Relaxed structures from a DFT study of interstitial H in amorphous In-Ga-Zn oxide (In:Ga:Zn = 3:2:1)

They can include metastable forms and reference structures, such as a clean host or a free molecule. Learned potentials proposed many of the starting structures, and made any amorphous part.

A periodic cell (Ga24HIn36O102Zn12, charge -1), relaxed in HSE06:
175
Lattice="13.0278 0 0 0 13.0278 0 0 0 13.0278" pbc="T T T"
Ga 2.784 5.606 0.09
O 7.665 5.725 0.097
In 6.087 11.115 0.179
In 3.628 0.827 0.331
O 7.028 2.781 0.292
O 8.645 10.196 0.274
O 8.987 1.02 0.362
O 4.47 6.075 0.726
O 9.718 7.879 0.698
O 3.975 2.986 0.825
Ga 10.429 9.754 0.811
In 12.837 5.195 0.96
O 11.087 11.501 0.985
Ga 2.778 10.608 1.136
O 5.76 12.948 1.168
In 7.676 8.421 1.297
O 1.1 9.898 1.338
In 10.503 2.401 1.358
O 1.825 4.819 1.389
Zn 7.564 4.412 1.522
O 0.534 12.731 1.721
In 7.454 1.187 1.812
O 3.529 8.679 1.825
O 6.409 10.098 1.945
O 11.725 3.888 1.971
Ga 2.697 3.299 2.115
O 9.276 5.576 2.235
O 3.204 0.799 2.364
O 1.1 2.457 2.392
In 12.672 10.969 2.396
O 8.67 2.87 2.451
Ga 4.951 6.064 2.524
O 12.345 6.585 2.496
O 11.166 9.442 2.594
O 3.834 11.126 2.585
In 10.394 7.33 2.677
Ga 4.944 9.413 2.808
Ga 1.448 0.743 2.882
O 6.168 4.745 2.896
O 5.937 7.618 2.897
O 11.282 1.406 3.019
O 8.587 8.405 3.205
In 4.888 12.909 3.206
O 8.502 12.867 3.187
Zn 2.726 7.822 3.447
O 6.215 1.541 3.54
In 12.556 3.006 3.666
O 3.565 6.104 3.701
O 3.502 3.281 3.76
Ga 10.197 0.227 3.856
In 9.148 4.329 3.881
O 11.363 11.82 4.127
O 1.017 10.925 4.173
Zn 7.697 11.461 4.259
In 5.543 3.37 4.364
O 4.065 9.196 4.427
Zn 2.933 11.038 4.418
In 12.749 6.39 4.516
In 7.278 7.457 4.487
O 1.19 7.828 4.534
O 0.752 0.892 4.609
O 0.675 4.519 4.592
O 10.989 4.019 4.691
In 10.704 9.786 4.733
O 5.879 11.703 4.713
O 10.958 7.7 4.785
Zn 7.788 1.462 4.999
O 3.609 12.886 5.006
In 2.667 4.694 5.059
O 7.582 3.568 5.178
O 8.673 6.077 5.217
O 9.633 1.038 5.403
O 8.992 10.697 5.415
In 12.916 12.107 5.505
O 6.834 8.836 5.994
In 1.114 9.237 5.955
In 2.203 1.057 6.117
O 4.475 3.905 6.16
O 12.29 10.206 6.195
Ga 5.152 12.788 6.227
O 6.444 1.037 6.319
In 4.828 9.557 6.291
O 6.312 6.192 6.415
Ga 11.34 4.295 6.45
Ga 7.767 4.938 6.521
O 2.786 10.366 6.452
O 12.079 5.982 6.567
O 2.56 6.014 6.652
In 10.136 6.948 6.652
Zn 10.571 1.345 7.024
O 12.027 2.743 7.08
O 1.889 2.858 7.121
Zn 4.476 5.885 7.097
O 9.704 4.718 7.209
O 1.009 12.667 7.164
In 8.533 10.157 7.343
O 3.825 0.66 7.444
O 10.207 8.906 7.374
O 5.124 11.29 7.442
Ga 6.745 7.713 7.569
O 0.606 8.172 7.689
O 4.82 7.947 7.788
Zn 7.114 1.881 7.872
In 3.886 2.916 7.948
Ga 1.281 6.419 7.904
O 7.346 3.96 8.023
O 8.41 6.916 8.014
Zn 11.926 9.395 8.06
In 2.989 11.703 8.122
O 11.223 12.978 8.233
O 9.016 1.701 8.251
Ga 0.382 3.122 8.252
O 8.008 11.816 8.545
O 7.171 9.242 8.6
O 0.647 4.898 8.832
O 4.394 4.893 8.88
In 9.291 3.653 9.029
O 5.623 2.186 9.096
In 0.013 12.765 9.174
O 2.46 7.061 9.301
O 2.878 9.822 9.344
O 12.504 10.588 9.431
In 6.191 11.002 9.381
In 9.501 12.968 9.409
Ga 4.095 8.421 9.458
O 0.188 1.961 9.73
O 11.178 3.911 9.705
Zn 1.12 8.633 9.731
O 3.095 2.25 9.787
In 6.282 4.281 9.766
O 1.93 12.398 9.756
Ga 8.563 7.19 9.863
Ga 4.5 1.081 10.116
O 12.48 7.552 10.08
H 5.201 9.498 10.108
O 4.564 12.264 10.056
Ga 3.451 5.782 10.217
O 6.972 6.347 10.242
In 12.237 5.55 10.499
O 7.953 3.302 10.599
O 9.179 8.759 10.632
O 9.896 6.23 10.729
O 4.431 7.212 10.934
O 9.891 1.32 10.976
O 9.873 11.563 10.982
In 1.687 2.919 11.111
In 2.853 11.115 11.113
In 11.585 2.596 11.263
Zn 10.955 7.969 11.259
Ga 12.579 10.547 11.265
O 1.225 9.73 11.449
Ga 8.628 10.283 11.445
O 6.971 11.097 11.359
O 2.693 4.749 11.489
O 5.433 4.649 11.633
O 12.661 12.36 11.596
O 0.033 4.018 11.815
O 4.925 1.497 11.861
Ga 6.339 6.334 11.999
Ga 8.568 2.444 12.088
O 11.743 9.351 12.435
In 10.504 12.798 12.537
O 1.764 1.54 12.603
O 9.969 3.588 12.642
O 11.766 6.241 12.58
Ga 5.347 3.146 12.656
O 4.143 10.214 12.7
O 2.118 7.284 12.766
O 6.272 8.037 12.81
In 9.715 5.763 12.877
In 4.136 8.106 12.9
Ga 0.485 0.295 12.992
O 11.884 1.371 12.983
Zn 0.714 8.574 13.011
O 2.493 12.099 12.97

A periodic cell (Ga24HIn36O102Zn12, charge -1), relaxed in r2SCAN:
175
Lattice="13.0278 0 0 0 13.0278 0 0 0 13.0278" pbc="T T T"
O 1.359 6.873 0.039
O 7.718 5.662 0.127
O 7.036 2.779 0.218
Ga 2.709 5.613 0.228
In 3.686 0.763 0.294
O 8.979 0.941 0.257
O 8.475 10.281 0.268
In 6.431 11.153 0.275
In 9.772 5.377 0.405
O 4.367 6.227 0.762
O 4.021 2.929 0.877
In 12.942 5.501 0.901
O 9.739 8.034 0.856
Ga 10.292 9.939 0.945
O 5.795 12.958 1.148
Ga 2.932 10.62 1.188
O 10.93 11.693 1.159
In 10.584 2.296 1.252
In 7.694 8.326 1.436
O 1.135 9.966 1.365
Zn 7.348 4.327 1.503
H 1.133 9.006 1.491
O 1.879 4.75 1.572
In 7.483 1.237 1.738
O 11.657 4.051 1.689
O 0.581 12.659 1.69
O 3.529 8.733 1.848
Ga 2.741 3.207 2.19
O 3.169 0.798 2.324
O 1.064 2.42 2.336
O 8.731 2.985 2.279
O 6.537 10.194 2.254
O 9.209 5.764 2.395
In 12.599 11.048 2.498
Ga 4.912 6.076 2.552
O 12.301 6.649 2.566
O 11.108 9.576 2.701
O 3.864 11.147 2.714
In 10.404 7.485 2.847
Ga 1.412 0.725 2.874
O 6.056 4.695 2.871
O 5.931 7.638 2.917
Ga 4.954 9.455 2.906
O 11.296 1.49 3.014
O 8.508 12.878 3.058
In 4.883 12.995 3.195
O 6.233 1.614 3.407
O 8.551 8.532 3.37
In 12.539 3.216 3.457
Zn 2.811 7.848 3.623
Zn 7.616 11.128 3.677
Ga 10.18 0.268 3.801
O 3.592 6.12 3.796
O 3.492 3.155 3.878
In 9.09 4.314 3.88
O 11.377 11.918 4.192
O 0.991 10.928 4.259
In 5.612 3.293 4.496
O 4.075 9.24 4.544
Zn 2.904 11.048 4.519
O 0.786 0.884 4.605
O 11.009 4.132 4.568
O 0.696 4.561 4.572
In 12.791 6.442 4.577
In 7.215 7.499 4.615
O 1.191 7.926 4.552
O 6.167 12.111 4.668
Zn 7.602 0.752 4.846
O 11.084 7.888 4.889
In 10.589 9.94 4.885
O 3.601 12.875 5.023
In 2.684 4.655 5.119
O 7.572 3.752 5.178
O 8.759 6.224 5.219
O 8.798 10.914 5.172
O 9.501 0.988 5.348
In 12.94 12.222 5.575
In 0.97 9.264 6.044
In 2.203 1.168 6.107
O 6.693 8.952 6.081
O 6.273 1.357 6.168
O 4.512 3.974 6.207
Ga 5.163 12.902 6.189
O 12.257 10.376 6.331
Ga 11.347 4.288 6.355
O 6.37 6.312 6.404
Ga 7.854 5.056 6.507
O 12.048 5.994 6.558
In 4.616 9.439 6.563
O 2.679 10.334 6.627
O 2.663 6.029 6.681
In 10.182 7.098 6.661
Zn 10.518 1.331 6.921
O 12.023 2.667 6.916
In 8.1 10.377 7.045
O 9.737 4.732 7.117
Zn 4.572 5.88 7.14
O 9.96 9.311 7.133
O 1.843 2.938 7.155
O 5.135 11.378 7.296
O 1.042 12.777 7.263
O 3.821 0.745 7.446
Zn 7.217 2.047 7.669
Ga 6.732 7.788 7.701
O 0.753 7.987 7.695
O 8.466 7.066 7.945
In 3.879 2.956 7.952
O 7.424 4.056 7.993
O 4.808 7.823 7.978
Zn 11.137 10.609 7.966
Ga 1.51 6.315 8.057
In 3.088 11.831 8.148
O 11.146 12.682 8.117
O 9.083 1.782 8.183
Ga 0.207 3.083 8.3
O 7.766 12.038 8.332
O 7.13 9.353 8.673
O 4.507 4.843 8.908
O 0.66 4.862 8.866
O 5.707 2.213 9.012
In 9.424 3.821 9.024
Zn 13 8.755 9.187
In 6.087 11.074 9.346
In 0.046 12.679 9.258
In 9.34 13.006 9.305
O 11.455 3.577 9.444
O 4.12 10.012 9.414
O 2.583 6.85 9.523
O 12.329 10.513 9.48
O 0.282 1.768 9.721
Ga 3.85 8.23 9.721
O 3.143 2.306 9.825
In 6.394 4.201 9.761
Ga 8.759 7.019 9.789
O 1.858 11.791 9.777
O 10.037 5.74 9.954
O 4.559 12.431 10.038
Ga 4.613 1.214 10.115
O 7.153 6.242 10.215
In 12.12 5.434 10.404
Ga 3.741 5.591 10.407
O 8.036 3.167 10.514
O 12.554 7.478 10.514
O 9.631 11.525 10.819
O 9.98 1.197 10.903
O 9.217 8.435 10.861
O 4.73 7.087 11.012
In 1.703 2.943 11.135
In 11.655 2.471 11.21
In 3.207 10.996 11.171
O 6.881 10.831 11.269
O 2.86 8.879 11.449
Ga 8.594 10.098 11.367
Ga 12.771 10.345 11.439
O 5.47 4.656 11.615
O 12.685 12.236 11.58
O 2.779 4.699 11.652
Zn 1.03 8.197 11.723
O 0.009 4.01 11.762
O 4.998 1.518 11.869
Ga 6.478 6.361 11.938
Zn 10.895 7.903 11.859
Ga 8.588 2.334 12.013
O 11.275 9.714 12.376
In 10.515 12.644 12.39
O 1.819 1.443 12.531
O 10.012 3.451 12.527
O 11.422 6.145 12.517
Ga 5.327 3.167 12.664
Ga 0.533 0.209 12.944
O 11.935 1.265 12.935
O 6.413 8.022 12.869
In 4.312 8.228 12.891
O 2.515 11.987 12.944
O 4.489 10.376 12.974

A periodic cell (Ga24HIn36O102Zn12, charge -1), relaxed in HSE06:
175
Lattice="13.0278 0 0 0 13.0278 0 0 0 13.0278" pbc="T T T"
O 7.722 5.609 0.095
O 1.332 6.887 0.053
O 7.018 2.758 0.22
Ga 2.678 5.627 0.21
In 3.646 0.772 0.294
O 8.986 0.961 0.275
O 8.474 10.286 0.276
In 6.435 11.165 0.273
In 9.757 5.395 0.383
O 4.327 6.241 0.761
O 3.986 2.929 0.85
In 12.918 5.551 0.93
O 9.727 8.047 0.868
Ga 10.306 9.933 0.93
O 10.948 11.685 1.136
Ga 2.963 10.623 1.185
O 5.836 12.952 1.166
In 10.58 2.324 1.257
In 7.696 8.374 1.439
O 1.159 9.992 1.374
Zn 7.339 4.317 1.497
O 1.847 4.758 1.546
H 1.146 9.032 1.459
O 11.687 4.053 1.683
O 0.582 12.679 1.689
In 7.491 1.238 1.752
O 3.541 8.744 1.849
Ga 2.729 3.241 2.171
O 3.18 0.781 2.321
O 8.723 2.994 2.279
O 6.544 10.193 2.253
O 1.078 2.429 2.376
O 9.233 5.755 2.38
Ga 4.894 6.099 2.543
In 12.605 11.058 2.484
O 12.281 6.664 2.596
O 11.115 9.593 2.693
O 3.885 11.151 2.712
O 6.032 4.713 2.844
In 10.387 7.497 2.842
Ga 1.428 0.73 2.881
O 5.918 7.645 2.939
Ga 4.96 9.46 2.91
O 11.293 1.52 3.013
O 8.523 12.904 3.078
In 4.895 12.999 3.19
O 6.228 1.624 3.415
In 12.54 3.249 3.449
O 8.537 8.509 3.362
Zn 2.804 7.874 3.633
Zn 7.62 11.154 3.685
Ga 10.197 0.295 3.816
O 3.504 3.213 3.837
O 3.573 6.139 3.783
In 9.09 4.325 3.868
O 1.005 10.922 4.24
O 11.39 11.932 4.186
In 5.599 3.322 4.46
O 4.078 9.258 4.55
Zn 2.917 11.057 4.513
O 0.825 0.853 4.615
O 10.992 4.111 4.566
O 0.688 4.592 4.573
In 12.778 6.469 4.593
In 7.212 7.495 4.61
O 1.192 7.928 4.591
O 6.159 12.111 4.653
Zn 7.613 0.774 4.856
O 11.054 7.911 4.875
In 10.602 9.956 4.871
O 3.612 12.881 5.029
O 7.554 3.772 5.143
In 2.682 4.673 5.096
O 8.747 6.225 5.219
O 8.801 10.88 5.175
O 9.519 0.984 5.367
In 12.968 12.197 5.549
In 2.198 1.131 6.145
O 6.697 8.936 6.071
In 0.987 9.262 6.077
O 6.299 1.312 6.201
O 4.494 3.939 6.193
Ga 5.17 12.887 6.186
O 12.269 10.368 6.306
Ga 11.317 4.298 6.35
O 6.372 6.298 6.411
Ga 7.847 5.036 6.502
O 11.983 6.016 6.531
In 10.153 7.128 6.637
In 4.629 9.438 6.56
O 2.69 10.325 6.645
O 2.667 5.997 6.689
Zn 10.517 1.341 6.95
O 12.012 2.692 6.92
O 9.706 4.702 7.114
Zn 4.576 5.856 7.145
O 9.972 9.32 7.145
In 8.115 10.356 7.052
O 1.844 2.896 7.176
O 5.144 11.364 7.294
O 1.023 12.748 7.257
O 3.818 0.721 7.459
Zn 7.208 2.029 7.705
Ga 6.73 7.779 7.685
O 0.767 7.979 7.707
O 8.471 7.078 7.944
In 3.874 2.944 7.955
O 7.412 4.042 7.993
O 4.81 7.827 7.964
Zn 11.161 10.627 7.952
Ga 1.529 6.312 8.067
O 11.148 12.687 8.147
O 9.077 1.766 8.212
In 3.118 11.807 8.162
Ga 0.204 3.078 8.295
O 7.798 11.997 8.357
O 7.114 9.345 8.65
O 0.629 4.87 8.833
O 4.511 4.822 8.911
O 5.69 2.208 9.03
In 9.412 3.818 9.025
Zn 13.011 8.744 9.208
In 0.063 12.672 9.257
In 9.35 12.998 9.321
O 11.432 3.571 9.446
O 4.134 10.003 9.426
In 6.104 11.058 9.354
O 2.613 6.838 9.517
O 12.353 10.515 9.466
O 0.266 1.76 9.71
Ga 3.871 8.219 9.726
O 3.137 2.301 9.831
In 6.396 4.191 9.761
Ga 8.758 7.012 9.785
O 1.883 11.803 9.774
O 10.034 5.735 9.951
O 4.578 12.416 10.035
Ga 4.597 1.198 10.118
O 7.162 6.223 10.216
In 12.113 5.421 10.387
Ga 3.76 5.579 10.413
O 8.034 3.169 10.52
O 12.551 7.45 10.508
O 9.621 11.541 10.846
O 9.967 1.199 10.917
O 9.209 8.432 10.853
O 4.75 7.073 11.011
In 1.696 2.937 11.133
In 11.64 2.468 11.198
In 3.211 10.978 11.17
O 6.89 10.815 11.276
Ga 8.607 10.095 11.38
Ga 12.772 10.358 11.442
O 2.899 8.864 11.454
O 5.46 4.635 11.609
O 2.758 4.71 11.64
O 12.675 12.249 11.582
O 0 3.992 11.712
Zn 10.924 7.904 11.81
Zn 1.037 8.235 11.752
O 4.964 1.495 11.878
Ga 6.486 6.341 11.934
Ga 8.587 2.346 12.025
O 11.258 9.714 12.355
In 10.498 12.661 12.4
O 1.789 1.438 12.527
O 10.006 3.46 12.54
O 11.414 6.147 12.529
Ga 5.316 3.144 12.658
O 11.908 1.282 12.934
O 6.422 7.978 12.899
In 4.337 8.227 12.894
O 2.564 11.979 12.937
Ga 0.485 0.234 12.951
O 4.517 10.361 12.976

A periodic cell (Ga24In36O102Zn12), relaxed in r2SCAN:
174
Lattice="13.0278 0 0 0 13.0278 0 0 0 13.0278" pbc="T T T"
O 1.231 6.797 0.016
O 7.579 5.957 0.129
O 8.732 0.876 0.198
Ga 2.665 5.659 0.217
In 3.683 0.792 0.292
O 7.03 2.948 0.314
O 8.533 10.222 0.281
In 6.437 11.178 0.288
O 4.349 6.287 0.685
O 9.806 7.971 0.697
O 4.015 2.93 0.875
Ga 10.342 9.78 0.931
O 11.082 11.458 0.897
In 12.918 5.43 0.974
Ga 2.851 10.637 1.166
O 5.8 12.996 1.163
In 10.624 2.432 1.334
In 7.663 8.189 1.285
O 1.16 9.909 1.369
Zn 7.491 4.497 1.551
O 1.918 4.771 1.594
O 0.479 12.68 1.7
In 7.44 1.29 1.805
O 3.563 8.741 1.818
O 11.796 3.989 1.876
Ga 2.751 3.223 2.19
O 9.23 5.584 2.157
O 6.576 10.198 2.221
O 3.168 0.782 2.323
O 8.761 2.893 2.347
O 1.095 2.433 2.372
In 12.71 10.896 2.437
Ga 4.892 6.114 2.485
O 12.308 6.638 2.592
In 10.386 7.34 2.743
O 11.11 9.495 2.656
O 3.879 11.15 2.653
Ga 1.401 0.716 2.83
Ga 4.983 9.46 2.845
O 6.086 4.771 2.862
O 5.943 7.644 2.865
O 11.302 1.458 3.042
O 8.53 12.873 3.059
O 8.56 8.339 3.188
In 4.885 12.978 3.188
Zn 2.718 7.894 3.439
O 6.224 1.6 3.487
In 12.6 3.114 3.618
Zn 7.621 11.133 3.646
O 3.572 6.182 3.726
Ga 10.209 0.221 3.811
O 3.541 3.187 3.86
In 9.157 4.314 3.851
O 11.411 11.841 4.097
O 1.055 10.9 4.255
In 5.65 3.354 4.461
In 7.247 7.439 4.549
O 4.099 9.256 4.483
Zn 2.962 11.025 4.459
O 0.784 0.902 4.583
O 0.707 4.561 4.642
In 12.793 6.445 4.595
O 1.224 7.896 4.563
O 11.009 4.056 4.669
O 6.168 12.063 4.663
In 10.634 9.885 4.817
Zn 7.645 0.736 4.871
O 11.045 7.829 4.85
In 2.724 4.709 5.044
O 3.635 12.839 5.02
O 8.803 10.779 5.112
O 7.631 3.724 5.173
O 8.8 6.181 5.21
O 9.556 0.839 5.412
In 12.956 12.203 5.498
In 1.057 9.281 6.019
In 2.248 1.119 6.064
O 6.775 8.874 6.055
O 6.375 1.258 6.245
O 4.555 3.96 6.197
Ga 5.209 12.866 6.19
O 12.299 10.355 6.27
Ga 11.343 4.317 6.443
O 6.436 6.264 6.446
In 4.719 9.45 6.445
Ga 7.911 5.007 6.518
O 12.079 6.008 6.599
O 2.694 5.987 6.667
In 10.22 7.126 6.689
O 2.771 10.309 6.652
Zn 10.537 1.394 6.924
O 12.037 2.689 6.977
In 8.151 10.323 7.035
O 1.889 2.885 7.121
Zn 4.605 5.832 7.106
O 10.01 9.3 7.134
O 1.047 12.761 7.205
O 9.757 4.777 7.251
O 5.22 11.339 7.328
O 3.855 0.712 7.424
O 0.802 7.995 7.641
Zn 7.229 2.035 7.734
Ga 6.788 7.731 7.707
In 3.892 2.934 7.937
O 4.83 7.825 7.87
Zn 11.231 10.586 7.898
O 7.43 4.05 8.036
Ga 1.471 6.29 7.968
O 8.55 7.061 8.027
In 3.16 11.808 8.139
O 9.118 1.779 8.218
Ga 0.335 3.063 8.243
O 11.219 12.622 8.184
O 7.91 11.922 8.427
O 7.114 9.323 8.66
O 0.695 4.824 8.86
O 4.437 4.859 8.913
O 5.685 2.237 9.01
In 9.345 3.801 9.137
Zn 13.004 8.573 9.194
In 0.141 12.738 9.207
In 9.425 12.985 9.29
O 2.518 6.907 9.44
O 12.399 10.368 9.448
In 6.113 11.04 9.38
O 11.349 3.638 9.548
Ga 3.893 8.169 9.482
O 4.129 9.949 9.575
O 0.265 1.807 9.683
O 1.895 11.805 9.725
O 3.128 2.257 9.809
In 6.325 4.244 9.765
Ga 8.682 6.988 9.877
O 4.59 12.423 10.022
Ga 4.632 1.212 10.134
O 6.947 6.389 10.127
O 11.947 7.339 10.055
Ga 3.587 5.628 10.363
In 12.163 5.364 10.469
O 9.648 5.574 10.536
O 7.905 3.088 10.551
O 9.953 1.094 10.918
O 9.224 8.44 10.882
O 4.525 7.17 10.994
O 10.035 11.256 10.993
In 1.713 2.92 11.14
In 11.636 2.402 11.21
Ga 11.869 10.678 11.181
In 3.144 11.021 11.199
O 7.058 11.047 11.265
Ga 8.595 10.06 11.417
O 12.686 12.319 11.446
O 2.727 4.712 11.645
O 5.434 4.716 11.614
Zn 10.973 7.818 11.723
O 13.025 3.913 11.783
O 2.437 9.134 11.845
O 5.026 1.573 11.879
Ga 6.274 6.487 11.879
Ga 8.45 2.35 12.088
O 11.968 9.346 12.423
O 11.507 6.081 12.513
O 1.773 1.458 12.558
O 9.948 3.391 12.56
In 10.359 12.784 12.563
Ga 5.324 3.238 12.692
O 6.295 8.202 12.734
In 4.162 8.345 12.821
Ga 0.542 0.14 12.929
In 9.587 5.482 12.863
Zn 0.851 8.67 12.926
O 4.49 10.488 12.925
O 2.449 12.062 12.945
O 11.865 1.245 12.987
